Relaxed surfaces of BaHgSe2 (Pmc21)

Miller indices refer to the conventional cell with roughly a = 4.4 Å, b = 14.9 Å, c = 7.6 Å. A slab's termination, or an adsorbate's site, needn't be the most stable one. Unless it was free, the lattice is the bulk crystal's, which may come from another functional.

A (010) slab (4 Ba, 4 Hg and 8 Se atoms), relaxed in r2SCAN+rVV10 with the first 6 atoms held:
16
Lattice="4.3753 0 0 0 7.6071 0 0 0 30.2001" pbc="T T F"
Ba 0 3.81 12.78
Hg 2.188 7.566 13.412
Se 0 6.694 14.645
Se 2.188 2.961 15.152
Hg 2.188 5.029 16.514
Ba 0 1.376 17.109
Se 0 2.684 8.001
Hg 2.188 3.572 9.079
Ba 0 0.048 9.911
Se 2.188 5.505 10.914
Se 2.188 1.72 11.564
Se 2.188 6.781 18.243
Se 2.188 2.911 19.322
Ba 0 5.269 20.339
Hg 2.188 0.995 20.898
Se 2.188 6.628 22.299

A (120) slab (12 Ba, 12 Hg and 24 Se atoms), relaxed in r2SCAN+rVV10:
48
Lattice="7.6071 0 0 0 17.2854 0 0 0 26.9654" pbc="T T F"
Se 2.882 8.713 7.856
Hg 4.806 9.942 8.708
Ba 3.911 5.876 8.797
Ba 4.965 14.248 8.834
Se 5.681 3.055 9.361
Se 6.549 11.554 9.432
Hg 4.021 1.268 9.528
Se 6.665 7.232 9.656
Se 1.921 3.498 9.843
Se 2.774 16.447 9.908
Se 2.886 12.338 10.051
Ba 1.261 9.476 10.636
Hg 0.146 5.145 10.697
Ba 0.155 1.075 10.861
Hg 1.061 13.758 10.855
Se 6.675 15.146 11.365
Se 2.965 6.714 11.735
Hg 5.203 7.86 12.079
Ba 3.85 3.645 12.459
Ba 5.152 12.136 12.473
Hg 3.806 16.438 12.57
Se 5.542 0.914 13.266
Se 6.706 5.148 13.256
Se 6.762 9.411 13.288
Se 1.738 1.301 13.699
Se 2.959 10.09 13.677
Se 2.903 14.352 13.709
Hg 0.003 3.063 14.396
Ba 1.348 7.364 14.493
Ba 0.046 15.856 14.506
Hg 1.4 11.64 14.886
Se 6.769 12.787 15.23
Se 2.872 4.354 15.6
Ba 3.958 1.14 16.104
Hg 4.865 5.743 16.111
Ba 5.065 10.025 16.329
Hg 3.949 14.355 16.268
Se 6.689 7.162 16.914
Se 6.578 3.054 17.058
Se 5.724 16.002 17.123
Se 2.862 12.268 17.31
Hg 0.218 0.947 17.438
Se 2.746 7.946 17.534
Se 1.878 16.446 17.605
Ba 1.162 5.253 18.132
Ba 0.107 13.624 18.168
Hg 1.003 9.558 18.257
Se 6.686 10.787 19.109

A (010) slab (4 Ba, 4 Hg and 8 Se atoms), relaxed in r2SCAN+rVV10:
16
Lattice="4.3753 0 0 0 7.6071 0 0 0 29.8132" pbc="T T F"
Se 2.188 3.124 7.832
Ba 0 4.903 9.27
Hg 2.188 1.353 9.511
Se 2.188 6.867 10.859
Se 0 2.827 11.654
Hg 2.188 3.764 12.813
Ba 0 7.56 13.358
Se 2.188 5.517 14.689
Se 2.188 1.713 15.125
Ba 0 3.756 16.455
Hg 2.188 7.568 17
Se 0 6.63 18.159
Se 2.188 3.064 18.954
Hg 2.188 5.157 20.302
Ba 0 1.099 20.543
Se 2.188 6.927 21.981

A (121) slab (16 Ba, 16 Hg and 32 Se atoms), relaxed in r2SCAN+rVV10 with the first 28 atoms held:
64
Lattice="8.7756 0 0 4.3629 16.7257 0 0 0 29.3114" pbc="T T F"
Ba 5.484 2.202 12.533
Hg 8.715 14.829 12.548
Se 2.577 0.691 12.719
Hg 1.055 2.776 12.798
Ba 4.368 15.381 12.856
Hg 7.631 6.114 13.078
Se 11.317 12.599 13.093
Ba 8.853 10.353 13.191
Se 6.869 13.066 13.292
Ba 3.374 6.611 13.415
Se 5.841 8.951 13.366
Hg 4.334 10.917 13.394
Se 10.237 16.12 14.187
Se 7.984 3.212 14.661
Se 9.138 7.295 14.651
Se 3.657 3.648 14.921
Ba 3.302 0.482 15.913
Hg 6.534 13.109 15.929
Se 4.758 15.696 16.099
Hg 7.649 1.056 16.179
Ba 10.962 13.661 16.236
Hg 5.45 4.394 16.458
Se 9.136 10.879 16.473
Ba 6.671 8.633 16.571
Se 3.66 7.231 16.746
Se 4.687 11.346 16.672
Ba 9.968 4.891 16.795
Hg 10.928 9.197 16.774
Se 3.685 6.634 8.103
Se 8.036 7.104 8.185
Ba 7.465 4.226 9.136
Se 4.697 2.293 9.276
Hg 3.402 4.534 9.442
Hg 10.174 7.663 9.355
Ba 2.301 0.261 9.576
Se 4.639 14.307 9.686
Se 8.978 14.675 9.831
Ba 10.997 12.048 9.944
Hg 10.702 16.453 9.907
Ba 5.72 8.297 10.028
Se 8 10.762 10.01
Hg 6.358 12.573 10.069
Se 8.152 1.26 10.595
Se 1.325 4.798 11.221
Se 2.569 9.09 11.194
Se 5.8 5.346 11.598
Se 8.106 14.433 17.583
Se 5.761 1.628 17.989
Se 6.953 5.571 18.001
Se 1.547 1.769 18.62
Hg 10.367 16.076 18.954
Ba 5.453 15.14 19.237
Ba 8.752 11.752 19.61
Se 11.282 13.951 19.717
Se 6.896 9.079 19.863
Se 11.292 9.661 19.906
Hg 3.313 2.888 19.984
Ba 4.34 6.958 19.965
Hg 8.728 7.459 19.97
Ba 7.703 3.313 20.11
Se 10.177 5.473 20.092
Hg 4.402 11.265 20.2
Se 6.129 12.763 21.138
Se 4.916 4.011 21.451

A (011) slab (8 Ba, 8 Hg and 16 Se atoms), relaxed in r2SCAN+rVV10 with the first 13 atoms held:
32
Lattice="4.3753 0 0 0 16.7356 0 0 0 29.9479" pbc="T T F"
Hg 2.188 5.226 12.343
Ba 0 1.345 12.954
Se 2.188 7.588 13.089
Hg 2.188 10.895 13.72
Se 0 13.317 14.354
Hg 2.188 14.812 14.57
Se 0 4.318 14.676
Se 2.188 0.561 15.272
Ba 0 7.553 15.594
Hg 2.188 3.615 16.013
Se 2.188 10.113 16.071
Ba 0 12.162 17.513
Ba 0 0.389 17.713
Se 0 1.168 7.987
Ba 0 4.285 9.073
Hg 2.189 0.533 9.221
Se 2.188 6.595 9.239
Ba 0 8.437 10.732
Se 2.188 3.031 11.208
Se 2.188 11.12 11.192
Ba 0 13.596 11.217
Se 2.187 15.888 11.497
Se 2.198 6.577 17.984
Se 2.095 14.637 18.08
Se 2.197 2.689 18.443
Hg 2.201 8.854 18.983
Se 2.191 11.149 19.72
Ba 0.019 4.732 19.756
Hg 2.789 15.347 20.351
Se 0.142 16.41 21.782
Hg 3.363 1.893 21.868
Se 2.173 3.995 22.085

A (110) slab (12 Ba, 12 Hg and 24 Se atoms), relaxed in r2SCAN+rVV10 with the first 18 atoms held:
48
Lattice="7.6071 0 0 0 15.5356 0 0 0 28.143" pbc="T T F"
Se 6.767 7.339 11.847
Se 2.963 8.196 12.098
Ba 3.81 1.446 12.397
Hg 1.225 9.89 12.595
Se 6.694 3.236 12.922
Se 6.764 11.197 12.979
Hg 3.762 12.867 13.469
Ba 1.376 5.601 13.616
Se 5.518 14.685 14.003
Se 1.714 15.154 14.14
Ba 5.179 8.703 14.527
Hg 7.566 1.436 14.674
Se 2.961 3.106 15.164
Se 2.891 11.067 15.221
Hg 5.029 4.413 15.548
Ba 0.006 12.857 15.746
Se 6.767 6.107 16.045
Se 2.963 6.964 16.296
Se 2.945 8.942 7.947
Ba 3.992 2.712 8.401
Hg 1.186 10.557 8.54
Se 6.786 4.306 8.805
Se 6.931 12.113 8.81
Se 5.673 0.38 9.606
Ba 1.306 6.756 9.559
Se 1.877 0.81 9.844
Hg 4.087 14.098 10.051
Ba 5.085 9.909 10.227
Hg 0.168 2.552 10.615
Se 3.032 4.396 10.896
Hg 5.365 5.449 10.897
Se 2.859 12.191 11.043
Ba 0.079 14.045 11.378
Ba 3.883 0.258 16.765
Se 6.662 2.112 17.1
Hg 1.562 8.854 17.246
Se 6.836 9.907 17.247
Hg 3.971 11.752 17.528
Ba 1.281 4.395 17.916
Hg 0.284 0.206 18.092
Se 5.68 13.494 18.299
Se 1.87 13.923 18.537
Ba 5.109 7.548 18.584
Se 3.127 2.19 19.333
Se 2.982 9.997 19.338
Hg 4.989 3.746 19.603
Ba 0.189 11.591 19.743
Se 6.748 5.362 20.196

A (111) slab (12 Ba, 12 Hg and 24 Se atoms), relaxed in r2SCAN+rVV10 with the first 18 atoms held:
48
Lattice="8.7756 0 0 2.1814 15.3817 0 0 0 27.774" pbc="T T F"
Hg 1.055 2.546 11.709
Se 2.577 0.494 12.09
Se 9.138 7.361 12.523
Hg 6.534 13.314 12.491
Ba 2.187 13.92 12.67
Se 7.984 3.381 13.429
Se 9.136 11.258 13.513
Se 3.657 3.863 13.588
Se 4.687 11.758 13.604
Se 8.055 14.934 13.807
Ba 6.671 9.088 14.102
Hg 2.153 9.684 14.176
Se 3.66 7.759 14.581
Hg 5.45 4.929 14.923
Ba 1.193 5.487 15.143
Ba 3.302 0.992 15.251
Hg 7.649 1.61 15.384
Se 2.577 14.941 15.765
Se 4.689 1.304 8.108
Ba 7.454 3.102 8.098
Hg 3.085 3.018 8.79
Ba 4.528 14.53 9.213
Se 1.286 4.468 9.608
Hg 8.748 14.105 9.573
Se 6.91 12.481 9.75
Se 8.197 0.582 9.782
Se 2.49 12.058 9.782
Se 5.755 4.762 9.96
Ba 8.826 10.032 10.623
Se 5.764 8.684 10.801
Hg 4.24 10.703 11.19
Hg 7.487 5.851 11.435
Ba 3.498 6.454 11.635
Ba 5.53 1.984 11.765
Se 6.968 6.545 16.038
Ba 8.812 12.933 16.479
Se 5.772 2.689 16.727
Se 2.557 10.846 16.972
Se 6.882 10.359 17.121
Hg 4.368 12.567 17.071
Se 1.596 3.044 17.255
Se 6.105 14.23 17.532
Hg 8.685 8.761 17.612
Ba 4.378 8.222 17.803
Se 1.371 6.875 18.169
Hg 3.392 4.328 18.388
Ba 7.682 4.547 18.531
Se 4.96 5.667 19.727
